Relaxed surfaces of V12Ga4Cu3AlN4 (R3)

Miller indices refer to the conventional cell with roughly a = 9.2 Å, c = 11.2 Å. A slab's termination, or an adsorbate's site, needn't be the most stable one. Unless it was free, the lattice is the bulk crystal's, which may come from another functional.

A (11-23) slab (4 Al, 12 Cu, 16 Ga, 16 N and 48 V atoms), relaxed in PBEsol with the first 38 atoms held:
96
Lattice="6.4748 0 0 0.0037 14.4815 0 0 0 27.1041" pbc="T T F"
Ga 1.129 3.35 11.402
V 4.575 6.639 11.387
Al 4.35 0.951 11.6
V 1.327 12.213 11.641
V 4.008 9.322 11.857
N 2.387 10.519 11.86
N 0.788 14.149 11.866
Ga 2.117 7.399 12.015
Ga 0.436 5.598 12.139
V 5.08 3.53 12.375
Cu 2.766 2.289 12.744
V 2.947 4.954 12.839
V 0.227 1.329 12.856
V 5.645 13.428 12.853
V 6.196 8.11 13.07
V 3.455 11.725 13.07
V 2.393 14.108 13.079
Cu 5.972 10.75 13.175
V 1.848 9.546 13.541
Cu 3.665 7.482 13.804
Ga 5.244 5.73 13.952
N 4.015 13.396 14.034
N 5.615 2.554 14.053
V 0.771 3.75 14.058
V 4.571 0.848 14.282
Ga 1.129 12.039 14.297
V 1.324 6.421 14.536
Al 4.35 9.641 14.495
V 4.005 3.531 14.752
N 2.383 4.727 14.755
N 0.785 8.357 14.761
Ga 2.113 1.607 14.91
Ga 0.436 14.288 15.034
V 5.08 12.219 15.27
Cu 2.766 10.979 15.639
V 5.641 7.636 15.748
V 2.947 13.644 15.734
V 0.227 10.019 15.751
Cu 6.226 7.835 7.512
V 6.209 5.281 7.554
V 1.808 6.401 7.856
Ga 5.389 2.824 8.028
Cu 3.672 4.588 8.034
N 5.557 14.111 8.331
V 0.62 0.82 8.412
Ga 1.468 9.206 8.351
Al 4.342 6.829 8.589
V 4.671 12.536 8.627
V 1.333 3.482 8.806
N 2.35 1.824 8.875
V 3.947 0.68 8.964
Ga 2.179 13.159 8.96
N 0.81 5.395 9.123
Ga 0.43 11.313 9.114
V 5.057 9.329 9.526
V 5.613 4.73 9.947
Cu 2.795 8.085 9.876
V 0.237 7.134 9.96
V 2.951 10.825 10.013
V 3.454 2.996 10.116
V 2.437 5.435 10.208
V 6.163 13.882 10.22
Cu 5.942 2.082 10.279
V 1.817 0.849 10.623
Cu 3.635 13.29 10.903
Ga 5.271 11.513 11.021
N 4.006 4.683 11.141
N 5.62 8.356 11.144
V 0.775 9.531 11.15
V 6.215 2.334 15.998
V 3.43 5.935 15.973
V 2.377 8.314 15.969
Cu 5.975 4.967 16.057
V 1.847 3.75 16.449
Cu 3.735 1.696 16.641
N 4.019 7.644 16.853
V 0.785 12.392 16.947
N 5.632 11.225 16.996
Ga 5.357 14.347 17.012
V 4.584 9.55 17.134
Ga 1.065 6.304 17.233
V 1.381 0.647 17.361
Al 4.378 3.915 17.468
V 3.923 12.187 17.495
N 0.864 2.467 17.75
N 2.281 13.38 17.681
Ga 2.206 10.234 17.909
V 5.061 6.617 18.079
Ga 0.325 8.598 18.164
V 0.304 4.102 18.44
V 2.889 7.712 18.377
V 3.43 0.121 18.594
V 5.546 1.917 18.636
Cu 2.721 5.169 18.553
V 2.562 2.462 18.828
N 4.016 1.569 19.616
